Relaxed structures from a DFT study of an O vacancy in amorphous In-Ga-Zn oxide (In:Ga:Zn = 1:4:1)

They can include metastable forms and reference structures, such as a clean host or a free molecule. Learned potentials proposed many of the starting structures, and made any amorphous part.

A periodic cell (Ga48In12O101Zn12, charge +2), relaxed in HSE06:
173
Lattice="12.8658 0 0 0 12.8658 0 0 0 12.8658" pbc="T T T"
O 4.651 6.308 0.034
O 10.252 1.484 0.134
Ga 9.714 6.673 0.325
O 7.353 1.868 0.507
O 12.541 3.468 0.462
O 1.735 6.763 0.5
In 6.544 7.077 0.553
Zn 7.925 9.969 0.63
Ga 8.7 0.586 0.65
O 4.15 0.46 0.769
Ga 7.909 3.826 0.75
Zn 4.59 4.522 0.824
O 9.593 4.776 0.841
O 11.468 7 0.849
Ga 4.12 11.268 0.788
O 0.323 9.18 0.967
O 2.233 11.561 1.107
Zn 12.042 5.172 1.162
Ga 5.628 1.568 1.274
Ga 11.51 2.162 1.314
In 1.997 0.792 1.449
O 6.662 5.162 1.504
O 6.448 8.949 1.452
O 12.761 0.889 1.807
O 3.001 4.546 2
O 9.303 9.932 2.027
Ga 1.897 5.969 2.163
O 9.076 6.913 2.196
O 5.255 3.073 2.284
O 9.197 0.273 2.431
Ga 12.527 9.493 2.572
O 4.339 10.651 2.558
O 6.299 0.516 2.725
O 8.08 3.347 2.659
O 11.76 11.209 2.657
Ga 9.915 11.485 2.728
O 10.965 3.058 2.819
O 0.248 5.545 2.821
O 2.415 2.028 3.037
In 9.411 4.963 3.003
Ga 9.532 8.409 3.039
Ga 5.622 9.377 3.003
Zn 2.466 10.77 3.09
Ga 3.711 3.369 3.324
Ga 6.446 4.303 3.322
O 2.665 7.214 3.319
Ga 12.771 12.62 3.255
O 1.673 12.483 3.648
O 11.3 8.601 3.683
O 1.12 9.518 3.687
In 7.979 1.52 3.812
O 5.605 7.722 3.857
O 4.758 4.865 4.062
O 6.489 10.651 4.092
Ga 5.677 12.319 4.076
Ga 4.188 6.555 4.152
Ga 11.217 2.227 4.419
O 7.586 5.51 4.351
O 10.579 5.525 4.542
O 8.363 8.604 4.493
O 9.498 11.31 4.538
O 11.719 0.445 4.563
Ga 2.742 0.935 4.573
O 4.121 2.199 4.798
In 12.655 5.189 4.787
Ga 2.027 8.338 4.801
O 6.786 3.038 4.894
Ga 7.22 7.201 4.992
O 4.047 12.368 4.978
Ga 7.998 10.338 5.072
O 9.576 1.945 5.183
O 3.431 9.422 5.243
O 6.746 0.404 5.353
O 12.449 3.179 5.364
Ga 11.741 9.066 5.408
Ga 10.838 12.037 5.61
O 12.175 10.799 5.729
Ga 5.623 1.93 5.798
O 3.275 6.969 5.752
O 1.647 4.802 5.892
Zn 7.571 4.333 6.103
O 1.861 1.466 6.197
O 0.573 8.525 6.225
Ga 3.616 11.025 6.2
Ga 10.094 5.749 6.333
Ga 1.077 3.136 6.462
O 6.149 7.506 6.463
O 8.6 6.817 6.614
O 1.838 11.492 6.571
O 11.908 5.875 6.701
Ga 4.491 8.309 6.654
O 10.85 8.387 6.809
O 9.336 4.173 6.92
O 8.036 10.587 6.851
Ga 9.698 2.364 7.025
O 4.909 10.085 7.09
Zn 7.862 12.645 7.063
Ga 2.655 5.881 7.189
O 10.151 12.553 7.163
Ga 0.583 10.331 7.272
Zn 9.104 8.863 7.382
O 5.124 2.187 7.519
O 6.445 4.978 7.519
Ga 1.901 0.234 7.561
Ga 12.49 7.324 7.633
O 8.185 1.611 7.684
Ga 7.186 6.701 7.92
O 11.23 1.954 7.951
O 3.433 4.42 8.057
O 3.909 7.385 8.153
O 3.515 12.459 8.245
O 0.886 3.292 8.306
O 1.355 6.78 8.255
O 6.35 12.468 8.289
Ga 5.292 3.906 8.433
Ga 11.463 12.76 8.428
In 6.365 10.394 8.539
O 12.152 10.81 8.485
O 7.573 8.594 8.564
O 0.475 0.321 8.67
O 1.923 9.754 8.707
Ga 5.001 0.795 8.853
Ga 12.035 3.167 9.049
Ga 2.502 8.032 9.153
Ga 2.486 3.433 9.295
O 11.759 7.7 9.279
Ga 7.922 1.672 9.489
O 11.143 4.698 9.472
Ga 3.083 11.083 9.491
O 7.848 6.313 9.61
O 3.405 1.904 9.652
O 6.317 2.552 9.701
O 4.499 10.011 9.809
O 9.262 2.775 10.119
O 5.037 4.735 10.149
O 10.924 12.819 10.185
In 8.973 4.774 10.342
In 11.897 9.69 10.254
Ga 11.575 6.238 10.373
O 8.142 0.229 10.587
In 8.203 8.285 10.583
O 9.839 9.733 10.567
O 7.027 10.411 10.59
O 5.233 0.172 10.67
O 12.417 2.227 10.679
Zn 4.9 6.534 10.722
In 0.399 0.108 10.775
O 3.022 7.247 10.751
Zn 9.457 11.59 10.847
O 2.353 11.962 10.936
O 1.918 4.02 10.963
Zn 10.459 1.635 11.082
Ga 5.949 3.541 11.214
Zn 1.812 5.898 11.309
O 9.97 6.37 11.307
O 0.592 8.699 11.301
Ga 6.738 12.118 11.347
O 6.025 8.003 11.368
Ga 5.265 9.702 11.446
In 3.663 1.136 11.589
O 12.581 11.27 11.622
O 12.816 5.997 11.655
Ga 0.701 3.035 11.905
O 7.482 4.313 11.868
O 1.633 1.433 12.293
In 1.415 10.373 12.393
O 4.843 2.824 12.499
O 3.56 9.628 12.593
O 5.653 11.146 12.631
O 8.373 7.948 12.689
Ga 0.099 7.627 12.777
Zn 3.333 7.738 12.779
O 8.328 11.795 12.752

A periodic cell (Ga48In12O101Zn12, charge +2), relaxed in r2SCAN:
173
Lattice="12.8658 0 0 0 12.8658 0 0 0 12.8658" pbc="T T T"
O 4.692 6.324 0.017
O 10.287 1.542 0.115
Ga 9.75 6.712 0.304
O 7.391 1.892 0.472
O 12.59 3.511 0.468
O 1.782 6.786 0.464
Ga 8.747 0.617 0.63
In 6.59 7.103 0.551
Zn 7.964 9.998 0.607
Ga 7.964 3.848 0.726
O 4.177 0.491 0.765
Zn 4.636 4.542 0.805
O 9.654 4.804 0.806
O 11.506 7.042 0.828
Ga 4.163 11.312 0.789
O 0.375 9.199 0.944
Zn 12.067 5.212 1.142
O 2.27 11.585 1.11
Ga 5.667 1.598 1.25
Ga 11.545 2.204 1.307
O 6.475 8.994 1.428
In 2.028 0.83 1.453
O 6.706 5.177 1.489
O 12.784 0.922 1.807
O 3.045 4.58 1.979
O 9.343 9.957 2.006
Ga 1.937 6.004 2.135
O 9.1 6.932 2.175
O 5.292 3.099 2.27
O 9.264 0.312 2.41
Ga 12.573 9.515 2.548
O 8.131 3.363 2.631
O 4.396 10.722 2.571
O 11.803 11.233 2.643
O 6.344 0.529 2.691
Ga 9.957 11.51 2.709
O 11.009 3.116 2.815
O 0.28 5.6 2.793
O 2.423 2.088 3.046
In 9.474 4.978 2.992
Ga 9.576 8.428 3.017
Ga 5.663 9.408 2.992
Zn 2.517 10.804 3.101
Ga 3.746 3.409 3.317
Ga 6.493 4.323 3.306
O 2.716 7.26 3.282
Ga 12.809 12.643 3.255
O 1.718 12.52 3.639
O 11.348 8.614 3.657
O 1.157 9.562 3.679
In 8.027 1.532 3.796
O 5.659 7.742 3.828
Ga 5.703 12.334 4.043
O 4.806 4.893 4.06
Ga 4.231 6.585 4.123
O 6.533 10.671 4.087
O 7.64 5.529 4.335
Ga 11.271 2.267 4.413
O 10.625 5.6 4.538
O 8.416 8.63 4.48
O 9.532 11.351 4.523
O 11.767 0.481 4.569
Ga 2.781 0.978 4.572
O 4.172 2.232 4.78
In 12.706 5.248 4.775
Ga 2.072 8.373 4.782
O 6.837 3.062 4.876
Ga 7.271 7.223 4.975
O 4.088 12.416 4.978
Ga 8.043 10.363 5.065
O 9.622 1.992 5.17
O 3.472 9.481 5.215
O 6.793 0.415 5.33
O 12.496 3.228 5.356
Ga 11.778 9.092 5.384
Ga 10.87 12.071 5.605
O 3.317 7.018 5.728
O 12.21 10.83 5.706
Ga 5.674 1.945 5.78
O 1.708 4.853 5.87
Zn 7.624 4.356 6.085
O 1.908 1.515 6.198
O 0.614 8.554 6.212
Ga 3.655 11.077 6.205
Ga 10.144 5.801 6.337
O 6.188 7.545 6.439
Ga 1.128 3.189 6.454
O 1.866 11.546 6.548
O 8.631 6.849 6.607
Ga 4.531 8.354 6.629
O 11.964 5.884 6.72
O 10.883 8.393 6.778
O 8.085 10.616 6.848
O 9.38 4.219 6.926
Ga 9.739 2.406 7.012
Zn 7.921 12.673 7.037
O 4.958 10.124 7.075
Ga 2.711 5.927 7.18
Ga 0.621 10.374 7.25
O 10.172 12.591 7.158
Zn 9.146 8.879 7.364
O 5.154 2.211 7.496
O 6.476 5.002 7.485
Ga 1.949 0.281 7.564
O 8.206 1.658 7.643
Ga 12.548 7.358 7.619
O 11.277 1.986 7.932
Ga 7.201 6.733 7.904
O 3.476 4.446 8.031
O 3.962 7.416 8.135
O 3.575 12.475 8.214
O 0.922 3.355 8.298
O 1.407 6.814 8.26
O 6.413 12.512 8.275
Ga 5.33 3.931 8.409
Ga 11.506 12.807 8.412
O 7.619 8.62 8.549
In 6.42 10.429 8.528
O 12.183 10.858 8.46
O 0.521 0.373 8.671
O 1.964 9.795 8.688
Ga 5.05 0.829 8.838
Ga 12.069 3.215 9.031
Ga 2.559 8.076 9.151
Ga 2.529 3.47 9.285
O 11.787 7.746 9.255
O 11.159 4.744 9.447
Ga 7.955 1.688 9.454
Ga 3.132 11.116 9.48
O 3.424 1.917 9.62
O 7.831 6.33 9.605
O 6.347 2.569 9.682
O 4.534 10.021 9.8
O 9.302 2.796 10.073
O 5.063 4.755 10.133
In 11.947 9.729 10.236
O 10.973 12.862 10.179
In 9.006 4.803 10.3
Ga 11.608 6.282 10.35
O 8.193 0.26 10.572
In 8.257 8.306 10.573
O 9.882 9.776 10.551
O 7.068 10.44 10.589
O 5.27 0.189 10.652
O 12.442 2.291 10.669
Zn 4.965 6.556 10.707
O 3.086 7.282 10.742
In 0.424 0.154 10.784
Zn 9.503 11.626 10.832
O 2.407 12.004 10.93
O 1.981 4.056 10.962
Zn 10.493 1.681 11.065
Ga 5.986 3.564 11.201
Zn 1.862 5.939 11.278
O 9.988 6.439 11.269
O 0.659 8.715 11.265
Ga 6.785 12.154 11.345
O 6.072 8.027 11.359
Ga 5.314 9.732 11.443
In 3.683 1.147 11.57
O 12.854 6.013 11.627
O 12.621 11.293 11.623
O 7.524 4.345 11.846
Ga 0.737 3.09 11.895
O 1.649 1.468 12.284
In 1.476 10.397 12.377
O 4.878 2.841 12.486
O 3.614 9.655 12.595
O 5.7 11.187 12.633
Ga 0.145 7.652 12.748
O 8.421 8.008 12.689
O 8.381 11.821 12.735
Zn 3.39 7.764 12.771

A periodic cell (Ga48In12O101Zn12, charge +2), relaxed in HSE06:
173
Lattice="12.8658 0 0 0 12.8658 0 0 0 12.8658" pbc="T T T"
O 4.693 6.342 0.019
O 10.294 1.518 0.119
Ga 9.756 6.707 0.31
O 12.583 3.501 0.447
O 7.395 1.902 0.493
O 1.777 6.797 0.486
In 6.586 7.111 0.538
Ga 8.743 0.619 0.636
Zn 7.965 10.003 0.617
Ga 7.951 3.86 0.735
O 4.192 0.494 0.754
Zn 4.633 4.555 0.809
O 9.635 4.809 0.827
O 11.51 7.033 0.834
Ga 4.161 11.301 0.773
O 0.365 9.213 0.952
Zn 12.084 5.205 1.147
O 2.275 11.594 1.092
Ga 5.67 1.602 1.26
Ga 11.553 2.195 1.299
In 2.039 0.825 1.434
O 6.49 8.982 1.438
O 6.704 5.195 1.49
O 12.803 0.923 1.793
O 3.043 4.58 1.985
O 9.345 9.966 2.012
Ga 1.939 6.003 2.148
O 9.118 6.946 2.181
O 5.297 3.106 2.269
O 9.24 0.307 2.416
O 4.381 10.685 2.543
O 8.122 3.381 2.645
Ga 12.569 9.526 2.557
O 11.802 11.243 2.642
O 6.341 0.55 2.71
Ga 9.957 11.519 2.713
O 11.008 3.092 2.804
O 0.29 5.579 2.806
O 2.457 2.062 3.022
In 9.453 4.997 2.989
Ga 9.574 8.443 3.024
Ga 5.664 9.41 2.989
Zn 2.509 10.803 3.075
Ga 12.813 12.653 3.241
Ga 3.753 3.403 3.31
Ga 6.488 4.337 3.308
O 2.707 7.247 3.305
O 1.716 12.516 3.633
O 11.342 8.634 3.668
O 1.162 9.551 3.672
In 8.021 1.554 3.797
O 5.647 7.756 3.843
O 4.801 4.899 4.047
Ga 4.23 6.589 4.138
O 6.531 10.684 4.077
Ga 5.719 12.353 4.061
O 7.628 5.544 4.336
Ga 11.26 2.261 4.404
O 11.762 0.478 4.548
O 10.621 5.559 4.528
O 8.405 8.638 4.478
O 9.54 11.343 4.523
Ga 2.785 0.969 4.559
O 4.164 2.232 4.783
In 12.698 5.222 4.773
Ga 2.069 8.371 4.786
O 6.829 3.072 4.88
Ga 7.262 7.235 4.977
O 4.089 12.402 4.963
Ga 8.041 10.371 5.057
O 9.619 1.978 5.168
O 3.474 9.456 5.228
O 6.788 0.438 5.338
O 12.492 3.212 5.349
Ga 11.783 9.099 5.393
Ga 10.881 12.07 5.595
O 3.317 7.003 5.737
O 12.217 10.833 5.714
Ga 5.665 1.963 5.783
O 1.689 4.836 5.877
Zn 7.613 4.367 6.088
O 1.904 1.5 6.182
O 0.615 8.558 6.21
Ga 3.658 11.058 6.184
Ga 10.136 5.783 6.318
Ga 1.12 3.17 6.448
O 6.192 7.54 6.448
O 8.643 6.851 6.599
Ga 4.533 8.342 6.639
O 1.881 11.525 6.556
O 11.95 5.908 6.686
O 10.893 8.42 6.794
O 8.079 10.621 6.836
O 9.378 4.207 6.906
Ga 9.741 2.398 7.01
Zn 7.903 12.678 7.048
O 4.952 10.118 7.075
O 10.194 12.587 7.149
Ga 2.697 5.914 7.174
Ga 0.625 10.364 7.257
Zn 9.146 8.895 7.367
Ga 1.944 0.268 7.546
O 5.166 2.221 7.504
O 6.487 5.011 7.504
Ga 12.533 7.358 7.618
O 8.228 1.645 7.67
O 11.272 1.988 7.936
Ga 7.228 6.735 7.906
O 3.476 4.454 8.042
O 3.952 7.418 8.138
O 1.398 6.814 8.24
O 3.558 12.493 8.231
O 0.929 3.326 8.291
O 6.392 12.502 8.274
Ga 5.334 3.94 8.418
Ga 11.506 12.794 8.412
O 7.616 8.628 8.549
In 6.407 10.428 8.524
O 12.194 10.844 8.47
O 0.518 0.355 8.655
O 1.965 9.788 8.692
Ga 5.043 0.829 8.839
Ga 12.078 3.201 9.034
Ga 2.545 8.065 9.138
Ga 2.529 3.466 9.28
O 11.801 7.734 9.264
Ga 7.965 1.705 9.475
O 11.186 4.732 9.457
Ga 3.125 11.116 9.476
O 3.448 1.938 9.638
O 7.89 6.346 9.595
O 6.36 2.586 9.686
O 4.541 10.044 9.794
O 9.304 2.809 10.105
O 5.08 4.769 10.134
In 11.939 9.724 10.239
O 10.967 12.854 10.17
In 9.015 4.808 10.328
Ga 11.617 6.271 10.358
O 8.185 0.262 10.571
In 8.245 8.319 10.569
O 9.881 9.768 10.552
O 7.069 10.444 10.575
O 5.276 0.206 10.656
O 12.459 2.261 10.664
Zn 4.942 6.568 10.706
O 3.064 7.28 10.736
In 0.441 0.141 10.761
Zn 9.499 11.624 10.829
O 1.961 4.053 10.948
O 2.395 11.995 10.921
Zn 10.502 1.669 11.067
Ga 5.991 3.574 11.2
Zn 1.855 5.932 11.294
O 10.013 6.403 11.292
O 0.633 8.732 11.286
Ga 6.781 12.151 11.333
O 6.067 8.036 11.354
Ga 5.307 9.736 11.431
In 3.706 1.17 11.575
O 12.858 6.031 11.64
O 12.623 11.303 11.607
Ga 0.744 3.068 11.89
O 7.524 4.347 11.853
O 1.675 1.467 12.279
In 1.457 10.406 12.378
O 4.885 2.857 12.484
O 3.602 9.662 12.578
O 5.694 11.179 12.617
O 8.415 7.981 12.674
O 8.367 11.829 12.738
Ga 0.141 7.66 12.762
Zn 3.375 7.771 12.764

A periodic cell (Ga48In12O101Zn12, charge +2), relaxed in r2SCAN:
173
Lattice="12.8658 0 0 0 12.8658 0 0 0 12.8658" pbc="T T T"
O 10.205 1.671 0.103
O 4.931 6.515 0.208
Ga 0.344 7.798 0.247
Ga 9.861 6.991 0.408
Zn 8.056 10.111 0.445
O 7.291 1.68 0.469
O 12.66 3.325 0.452
Ga 8.797 0.538 0.559
O 2.002 6.884 0.611
O 4.269 0.532 0.715
Ga 4.377 11.362 0.673
Ga 7.651 3.545 0.764
Zn 4.708 4.712 0.814
O 11.398 8.066 0.842
O 10.28 5.21 1.015
In 6.723 7.191 1.028
Zn 12.181 5.069 1.106
O 2.431 11.611 1.052
O 6.508 9.293 1.198
Ga 11.549 2.109 1.309
In 2.012 0.785 1.412
Ga 5.749 1.303 1.492
O 6.684 4.995 1.524
O 0.789 9.287 1.48
O 12.76 0.769 1.713
O 3.086 4.406 1.843
O 8.771 6.983 2.072
Ga 11.948 9.365 2.149
O 9.184 9.978 2.051
Ga 2.072 5.872 2.177
O 5.365 2.87 2.334
O 9.254 0.33 2.379
O 4.592 10.857 2.493
O 11.628 11.174 2.55
O 8.214 3.223 2.555
O 0.357 5.499 2.665
O 11.018 3.009 2.81
Zn 2.556 10.722 2.845
Ga 9.789 11.503 2.783
O 6.448 0.29 2.854
In 9.525 4.887 2.918
Ga 5.898 9.51 2.904
O 2.424 1.998 3.006
O 5.764 7.637 3.041
Ga 9.318 8.431 3.016
Ga 12.746 12.498 3.179
Ga 3.774 3.312 3.252
Ga 6.511 4.16 3.31
O 2.912 6.989 3.39
O 11.032 8.686 3.617
O 1.661 12.394 3.554
In 8.064 1.376 3.871
O 4.83 4.802 3.963
Ga 4.597 6.611 4.069
Ga 5.703 12.096 4.193
O 7.714 5.347 4.256
O 6.578 10.492 4.338
Ga 11.312 2.223 4.423
O 8.174 8.522 4.427
O 11.788 0.415 4.539
Ga 2.723 0.873 4.515
O 10.568 5.607 4.518
O 2.628 9.687 4.464
O 0.247 7.626 4.639
O 9.396 11.464 4.604
In 12.689 5.525 4.737
Ga 2.005 7.984 4.691
O 4.075 2.182 4.801
O 6.843 2.934 4.872
Ga 7.373 7.001 4.995
O 3.982 12.298 4.976
O 9.646 1.935 5.192
O 12.406 3.364 5.328
Ga 11.729 8.899 5.387
O 6.65 0.357 5.463
Ga 8.438 10.046 5.473
O 12.332 10.698 5.538
Ga 10.957 11.901 5.545
O 5.632 7.087 5.572
Ga 5.579 1.893 5.765
Ga 3.294 10.77 5.811
O 1.634 4.897 5.876
O 3.097 7.304 6.032
O 1.76 1.463 6.097
Zn 7.568 4.257 6.071
Ga 10.036 5.675 6.295
O 10.074 9.302 6.284
Ga 1.051 3.201 6.356
O 8.483 6.69 6.518
O 1.762 11.394 6.668
O 11.742 5.97 6.836
O 4.551 9.877 6.786
Ga 4.739 8.021 6.934
Ga 9.688 2.344 7.009
O 9.296 4.138 6.987
O 12.804 8.608 6.967
O 7.922 10.717 7.115
Zn 7.615 12.662 7.132
Ga 2.608 5.908 7.179
O 10.276 12.336 7.176
Ga 0.427 10.312 7.369
Ga 1.826 0.225 7.455
O 5.16 2.22 7.513
O 6.461 5.009 7.457
O 8.237 1.52 7.729
O 11.243 1.986 7.935
O 6.415 8.193 7.928
O 3.464 4.461 7.993
Ga 7.304 6.587 7.972
Ga 12.547 7.117 7.966
Zn 9.986 10.257 7.978
O 0.872 3.342 8.224
In 6.128 10.307 8.258
O 3.368 12.571 8.307
Ga 11.464 0.06 8.428
Ga 5.3 3.953 8.42
O 3.925 7.258 8.42
O 1.385 6.596 8.476
O 6.183 12.446 8.507
O 0.456 0.293 8.643
O 11.973 10.822 8.572
Ga 4.767 0.882 8.805
O 1.793 9.706 8.854
Ga 12.075 3.204 9.053
Ga 2.425 3.6 9.244
Ga 2.425 8.006 9.266
Ga 2.98 11.093 9.434
Ga 7.956 1.825 9.516
O 8.225 6.547 9.539
O 11.859 7.672 9.573
O 3.415 2.151 9.669
O 6.436 2.827 9.682
O 11.362 4.756 9.715
O 4.482 10.119 9.703
O 9.389 2.877 10.035
O 5.212 5.028 10.018
O 9.813 9.861 10.005
O 10.924 0.033 10.192
Zn 4.894 6.886 10.207
O 7.111 10.414 10.223
In 9.168 4.882 10.436
In 11.975 9.698 10.391
O 8.089 0.338 10.591
O 5.079 0.422 10.596
O 12.496 2.195 10.634
In 8.157 8.441 10.572
Ga 11.745 6.258 10.733
Ga 6.544 12.195 10.674
In 0.403 0.072 10.774
Zn 9.463 11.687 10.818
O 1.821 4.177 10.923
O 3.014 7.331 10.89
O 2.238 11.855 10.916
Zn 10.522 1.724 11.086
Ga 6.079 3.902 11.145
O 6.074 8.105 11.107
Ga 5.324 9.764 11.334
O 10.088 6.439 11.482
O 0.651 8.747 11.545
Zn 1.911 5.956 11.624
In 3.831 1.591 11.675
O 12.535 11.268 11.752
Ga 0.775 3.004 11.868
O 7.717 4.306 11.941
O 12.835 6.076 12.192
O 1.774 1.462 12.253
O 5.817 11.322 12.301
O 4.947 3.218 12.4
In 1.533 10.448 12.435
O 8.476 8.178 12.621
O 3.741 9.739 12.552
O 8.891 11.732 12.698
Zn 3.639 7.846 12.832

A periodic cell (Ga48In12O101Zn12, charge +2), relaxed in HSE06:
173
Lattice="12.8658 0 0 0 12.8658 0 0 0 12.8658" pbc="T T T"
O 10.218 1.636 0.114
O 4.939 6.544 0.226
Ga 0.339 7.814 0.26
O 12.641 3.323 0.418
Ga 9.864 6.998 0.417
O 7.296 1.674 0.502
Zn 8.094 10.094 0.455
Ga 8.8 0.531 0.581
O 1.988 6.89 0.627
Ga 4.352 11.357 0.633
O 4.284 0.529 0.701
Ga 7.614 3.541 0.775
Zn 4.709 4.735 0.812
O 11.393 8.075 0.849
O 2.413 11.628 1.012
Zn 12.192 5.062 1.108
O 10.295 5.239 1.051
In 6.72 7.208 1.051
O 6.535 9.3 1.202
Ga 11.56 2.109 1.303
In 2.024 0.786 1.388
Ga 5.746 1.29 1.507
O 6.681 5.007 1.53
O 0.77 9.305 1.482
O 12.781 0.783 1.708
O 3.096 4.416 1.852
O 9.237 9.972 2.049
O 8.767 7.005 2.079
Ga 11.928 9.383 2.146
Ga 2.074 5.874 2.186
O 5.382 2.871 2.331
O 9.221 0.312 2.405
O 4.537 10.812 2.424
O 8.214 3.246 2.561
O 11.63 11.191 2.56
O 0.369 5.476 2.677
O 11.014 2.987 2.805
Zn 2.544 10.712 2.822
Ga 9.793 11.501 2.806
O 6.433 0.31 2.891
In 9.517 4.904 2.92
Ga 5.865 9.534 2.88
O 2.467 1.973 2.978
O 5.761 7.658 3.039
Ga 9.324 8.439 3.033
Ga 3.79 3.307 3.239
Ga 12.758 12.512 3.164
Ga 6.513 4.176 3.311
O 2.914 6.981 3.403
O 1.665 12.39 3.542
O 11.041 8.693 3.63
In 8.054 1.409 3.867
O 4.835 4.805 3.952
Ga 4.607 6.613 4.051
Ga 5.724 12.115 4.242
O 7.708 5.372 4.252
O 6.532 10.497 4.308
Ga 11.307 2.216 4.418
O 11.799 0.413 4.533
Ga 2.734 0.866 4.497
O 10.571 5.587 4.519
O 8.187 8.541 4.45
O 2.61 9.68 4.46
O 9.437 11.417 4.624
In 12.686 5.512 4.736
O 0.253 7.602 4.653
Ga 2.006 7.976 4.699
O 4.073 2.188 4.8
O 6.841 2.95 4.875
Ga 7.365 7.023 4.999
O 3.98 12.291 4.964
O 9.644 1.918 5.19
O 12.404 3.351 5.322
Ga 11.76 8.887 5.396
O 6.648 0.385 5.483
Ga 8.523 10.01 5.533
Ga 10.995 11.896 5.543
O 5.622 7.09 5.56
O 12.347 10.681 5.564
Ga 5.573 1.918 5.768
Ga 3.294 10.757 5.794
O 1.619 4.881 5.877
O 3.088 7.297 6.043
O 1.76 1.454 6.077
Zn 7.55 4.295 6.066
Ga 1.044 3.186 6.349
Ga 10.034 5.678 6.289
O 10.113 9.257 6.33
O 8.477 6.684 6.515
O 1.776 11.372 6.683
O 11.73 5.976 6.839
O 4.551 9.872 6.775
Ga 4.736 8.019 6.929
Ga 9.673 2.357 6.998
O 9.284 4.14 6.961
O 12.832 8.592 6.971
O 7.924 10.716 7.114
Zn 7.599 12.661 7.145
Ga 2.593 5.896 7.166
O 10.312 12.306 7.174
Ga 1.811 0.213 7.429
Ga 0.445 10.289 7.398
O 5.165 2.232 7.518
O 6.456 5.024 7.469
O 8.268 1.499 7.753
O 11.225 2.011 7.936
O 6.419 8.191 7.908
O 3.462 4.474 7.998
Ga 7.312 6.593 7.98
Ga 12.546 7.111 7.971
Zn 10.052 10.251 8.008
O 0.878 3.321 8.219
In 6.131 10.297 8.244
O 3.339 12.602 8.319
Ga 11.441 0.11 8.416
Ga 5.298 3.962 8.427
O 3.934 7.273 8.422
O 1.387 6.588 8.467
O 6.158 12.433 8.504
O 0.43 0.285 8.605
O 11.997 10.782 8.606
Ga 4.753 0.892 8.803
O 1.814 9.693 8.849
Ga 12.087 3.202 9.059
Ga 2.424 3.608 9.243
Ga 2.428 7.992 9.254
Ga 2.976 11.097 9.417
Ga 7.964 1.827 9.529
O 8.232 6.552 9.548
O 11.869 7.653 9.585
O 3.446 2.191 9.681
O 6.459 2.848 9.675
O 11.369 4.74 9.732
O 4.491 10.153 9.683
O 5.217 5.029 10.022
O 9.814 9.848 10.031
O 9.383 2.885 10.067
O 10.913 0.038 10.175
Zn 4.881 6.882 10.204
O 7.116 10.409 10.197
In 11.957 9.678 10.413
In 9.159 4.883 10.458
O 8.07 0.326 10.578
O 5.083 0.447 10.588
O 12.51 2.165 10.626
In 8.137 8.448 10.576
Ga 6.525 12.185 10.642
In 0.368 0.039 10.726
Ga 11.739 6.243 10.743
Zn 9.452 11.688 10.824
O 1.792 4.181 10.908
O 2.995 7.317 10.883
O 2.19 11.844 10.882
Zn 10.525 1.725 11.097
Ga 6.09 3.906 11.139
O 6.062 8.118 11.083
Ga 5.302 9.763 11.312
O 10.091 6.407 11.503
Zn 1.884 5.959 11.627
O 0.634 8.761 11.562
In 3.858 1.617 11.677
O 12.512 11.269 11.742
Ga 0.785 2.983 11.858
O 7.715 4.296 11.954
O 12.828 6.095 12.203
O 1.819 1.487 12.258
O 5.786 11.317 12.262
O 4.965 3.237 12.401
In 1.509 10.464 12.42
O 3.714 9.739 12.513
O 8.476 8.164 12.61
O 8.88 11.738 12.704
Zn 3.621 7.846 12.819
